Relaxed surfaces of Co2GeAs (P21/c)

Miller indices refer to the conventional cell with roughly a = 6.8 Å, b = 5.8 Å, c = 5.1 Å, beta = 90.0°. A slab's termination, or an adsorbate's site, needn't be the most stable one. Unless it was free, the lattice is the bulk crystal's, which may come from another functional.

A (210) slab (16 As, 32 Co and 16 Ge atoms), relaxed in PBEsol:
64
Lattice="5.176 0 0 0.0004 13.4434 0 0 0 24.8594" pbc="T T F"
As 4.231 7.578 7.117
As 3.56 10.896 7.05
Ge 4.173 0.728 7.219
Ge 3.545 4.154 7.306
Co 0.009 5.626 7.922
Co 2.582 8.908 7.985
Co 2.586 2.181 8.066
Co 2.646 6.176 8.127
Co 5.157 12.203 8.093
Co 5.125 2.709 8.236
Co 5.084 9.507 8.154
Co 2.65 12.762 8.32
As 1.008 0.761 8.908
As 1.598 10.793 8.913
Ge 1.539 4.23 8.953
Ge 0.984 7.544 8.988
As 3.633 2.535 10.016
Ge 4.129 5.843 9.954
Ge 3.649 9.173 10.013
As 4.147 12.601 10.084
Co 2.553 0.622 10.785
Co 0.023 10.697 10.764
Co 0.038 3.904 10.895
Co 2.57 7.27 10.872
Co 2.579 11.174 11.008
Co 5.156 1.078 11.053
Co 2.618 4.378 11.147
Co 5.171 7.736 11.165
As 1.026 5.828 11.9
Ge 1.556 9.267 11.934
As 1.579 2.439 11.957
Ge 1.047 12.588 12.012
Ge 4.129 10.87 12.848
Ge 3.62 0.748 12.926
As 3.597 7.576 12.902
As 4.15 4.186 12.96
Co 0.005 2.278 13.694
Co 2.558 5.637 13.712
Co 0.02 8.937 13.806
Co 2.597 12.284 13.851
Co 2.606 2.745 13.987
Co 5.138 6.111 13.964
Co 2.623 9.393 14.075
Co 5.153 12.761 14.095
Ge 1.527 0.842 14.846
As 1.543 7.479 14.843
As 1.029 10.857 14.775
Ge 1.047 4.172 14.905
Ge 4.192 2.471 15.872
Ge 3.637 5.785 15.906
As 3.578 12.665 15.947
As 4.168 9.253 15.951
Co 2.527 10.696 16.54
Co 0.051 7.306 16.624
Co 0.092 0.508 16.705
Co 2.53 3.838 16.732
Co 2.59 7.834 16.793
Co 0.019 11.255 16.766
Co 2.594 1.106 16.874
Co 5.167 4.388 16.937
Ge 1.631 5.86 17.554
Ge 1.003 9.287 17.641
As 0.945 2.436 17.742
As 1.617 12.562 17.809

A (010) slab (8 As, 16 Co and 8 Ge atoms), relaxed in PBEsol:
32
Lattice="5.176 0 0 0.0004 6.7892 0 0 0 24.7185" pbc="T T F"
As 1.593 5.925 6.799
Ge 1.583 2.558 7.464
Co 0.112 4.424 7.832
Co 0.132 0.659 7.861
Co 2.635 0.602 8.262
Co 2.609 4.482 8.292
Ge 4.066 2.553 8.658
As 4.183 5.916 9.081
As 1.12 0.828 9.929
Ge 1.012 4.23 10.008
Co 2.603 2.548 10.542
Co 2.571 5.913 10.701
Co 5.175 2.415 11.096
Co 5.154 6.047 11.227
As 3.569 0.9 11.865
Ge 3.694 4.177 11.868
Ge 1.483 2.612 12.85
As 1.607 5.889 12.854
Co 0.022 0.742 13.491
Co 0.001 4.375 13.622
Co 2.605 0.876 14.017
Co 2.573 4.241 14.177
Ge 4.164 2.559 14.711
As 4.056 5.961 14.789
As 0.993 0.873 15.638
Ge 1.11 4.236 16.06
Co 2.567 2.307 16.427
Co 2.541 6.187 16.457
Co 5.065 2.365 16.886
Co 5.045 6.13 16.858
Ge 3.594 4.232 17.254
As 3.583 0.864 17.919

A (011) slab (12 As, 24 Co and 12 Ge atoms), relaxed in PBEsol:
48
Lattice="6.7892 0 0 -0.0003 7.7749 0 0 0 24.7916" pbc="T T F"
As 5.942 1.24 7.061
Ge 2.586 1.411 7.098
As 5.933 4.681 7.486
Co 0.648 2.917 7.776
Co 4.457 2.9 7.779
Ge 2.564 4.452 7.75
Co 2.507 6.84 7.95
Co 5.978 6.895 7.917
Co 0.724 5.123 9.248
Co 4.366 5.145 9.228
Co 2.47 1.312 9.376
Co 5.996 1.296 9.37
As 0.863 7.407 9.374
Ge 4.221 7.468 9.353
As 0.853 2.87 10.011
Ge 4.226 2.809 10.053
Ge 2.577 4.96 10.82
As 5.903 4.889 10.931
As 5.909 0.321 11.524
Ge 2.579 0.285 11.601
Co 2.475 2.604 11.632
Co 4.294 6.447 11.634
Co 0.798 6.451 11.582
Co 6.002 2.614 11.659
Co 0.787 0.832 13.132
Co 4.314 0.842 13.159
Ge 4.209 3.161 13.191
Co 2.495 4.774 13.158
Co 5.991 4.77 13.21
As 0.88 3.124 13.267
As 0.885 6.332 13.861
Ge 4.211 6.26 13.971
Ge 2.563 0.637 14.738
As 5.936 0.575 14.781
Co 0.793 2.149 15.422
Co 4.319 2.134 15.416
Ge 2.568 3.753 15.439
As 5.926 3.813 15.418
Co 6.064 6.098 15.543
Co 2.422 6.076 15.564
Co 4.282 4.381 16.842
Co 0.81 4.326 16.874
Co 2.332 0.546 17.013
Co 6.141 0.529 17.015
Ge 4.224 6.768 17.042
As 0.856 6.539 17.306
Ge 4.203 2.034 17.693
As 0.847 2.206 17.731

A (100) slab (8 As, 16 Co and 8 Ge atoms), relaxed in PBEsol:
32
Lattice="5.176 0 0 0 5.8015 0 0 0 26.0251" pbc="T T F"
As 1.616 3.218 7.051
As 4.204 5.484 7.051
Co 2.521 1.159 7.272
Co 5.109 1.742 7.272
Co 0.036 4.068 8.605
Co 2.624 4.634 8.605
Ge 0.998 0.477 8.859
Ge 3.586 2.424 8.859
Ge 1.551 3.458 10.404
Ge 4.139 5.244 10.404
Co 2.584 1.153 10.568
Co 5.172 1.748 10.568
As 1.007 0.444 12.148
As 3.595 2.456 12.148
Co 0.033 4.065 12.219
Co 2.621 4.638 12.219
Co 2.555 1.164 13.806
Co 5.143 1.737 13.806
As 1.581 3.345 13.877
As 4.169 5.357 13.877
Co 0.004 4.054 15.457
Co 2.592 4.648 15.457
Ge 1.037 0.558 15.621
Ge 3.625 2.343 15.621
Ge 1.59 3.378 17.166
Ge 4.178 5.325 17.166
Co 2.551 1.167 17.42
Co 5.139 1.733 17.42
Co 0.067 4.06 18.754
Co 2.655 4.643 18.754
As 0.972 0.318 18.974
As 3.56 2.583 18.974

A (10-1) slab (12 As, 24 Co and 12 Ge atoms), relaxed in PBEsol:
48
Lattice="5.8015 0 0 0 8.537 0 0 0 25.8113" pbc="T T F"
As 2.406 6.674 7.02
Ge 0.736 2.478 7.1
Co 1.123 4.778 7.341
Co 1.778 0.347 7.489
As 3.464 1.541 8.314
Co 4.782 3.408 8.412
Ge 5.166 5.746 8.39
Co 3.948 7.748 8.367
Ge 2.457 4.087 9.028
As 0.295 8.344 9.031
Co 1.703 6.536 9.235
Co 1.171 2.047 9.407
Co 4.621 0.946 10.338
Co 4.049 5.083 10.391
As 5.37 3.179 10.576
Ge 3.38 7.403 10.6
As 2.494 1.45 11.14
Ge 0.51 5.78 11.082
Co 1.123 8.137 11.283
Co 1.739 3.71 11.383
Co 4.06 2.519 12.411
Co 4.645 6.651 12.455
Ge 5.249 0.449 12.633
As 3.336 4.779 12.591
As 0.435 3.066 13.22
Ge 2.348 7.396 13.178
Co 1.744 1.194 13.356
Co 1.16 5.326 13.4
Co 4.64 4.135 14.429
Co 4.024 8.245 14.528
Ge 3.41 2.065 14.73
As 5.395 6.395 14.671
Ge 0.479 0.442 15.211
As 2.47 4.666 15.235
Co 1.148 2.762 15.42
Co 1.72 6.899 15.473
Co 4.072 5.798 16.405
Co 4.604 1.308 16.576
Ge 5.358 3.757 16.783
As 3.195 8.038 16.78
Co 1.047 0.097 17.444
Ge 2.265 2.099 17.422
Co 1.881 4.437 17.399
As 0.563 6.304 17.497
Co 4.679 7.498 18.322
Co 4.024 3.067 18.47
Ge 3.637 5.367 18.711
As 5.306 1.171 18.791
